Crystal record: Y2Pd6Si (R-3m)

This crystal was derived from Y2Pt6Si (R-3m; itself a constructed crystal) by replacing Pt by Pd.

Method
We optimised the atoms and lattice with plane-wave r2SCAN in VASP, keeping the symmetry. For comparison we relaxed it with PBEsol (GPAW) and the machine-learned potential PET-MAD-S 1.6.

Computing times, on virtual CPUs of a shared Intel Xeon server
Method | k-points | One run
r2SCAN (VASP) | 7×7×7 | not given
r2SCAN (GPAW) | 7×7×7 | 5.7 min on 8 CPUs
PBEsol (GPAW) | 7×7×7 | 2 min on 6 CPUs
PET-MAD-S 1.6 | n/a | under 1 s on 1 CPU
PBEsol+DMFT (w2dynamics) | 8×8×8 | not given
One run is the wall time to compute the 9-atom cell from scratch, at fixed geometry with those k-points, plus any analysis of its bands, orbitals and charges, which differs between methods. DMFT's k-points and times are for primitive cells, which can have fewer atoms, and one run covers its bands and all the iterations of its loop.

A machine-learned potential finds that this structure, once disturbed, distorts and gains at least 11 meV per atom. The density of states is a broadened average over interpolated bands, and can be 20% or more from the value at the Fermi level itself.

Structure
The crystal is trigonal, R-3m (No. 166, hexagonal axes), with a = 5.690 Å, c = 16.857 Å. Its sites are Si 3a (0, 0, 0); Y 6c (0, 0, 0.2717); Pd 18h (0.1692, 0.3384, 0.1002).

Properties
Method | Formation energy (eV/atom) | Volume per atom (Å³) | Bulk modulus (GPa) | Density of states within 0.4 eV of E_F (states/eV per atom)
r2SCAN | −0.935 | 17.51 | n/a | 0.35
PBEsol | −0.912 | 17.08 | n/a | 0.36
PET-MAD-S 1.6 | −0.940 | 17.54 | 135 | n/a

It has no band gap in r2SCAN, and the states at the Fermi level are mainly Pd d and Pd p. Dynamical mean-field theory (PBEsol+DMFT in w2dynamics; U = 5.1 eV and J = 0.7 eV on Pd d) describes the paramagnet at 600 K. Such results depend on U and J. The paramagnet is a Fermi liquid. It has a mass enhancement of 1.0 and no large unscreened d moment.

Stability
At 0 K, PET-MAD-S 1.6 finds it unstable, with imaginary vibration in a supercell of 72 atoms (down to 43i cm⁻¹).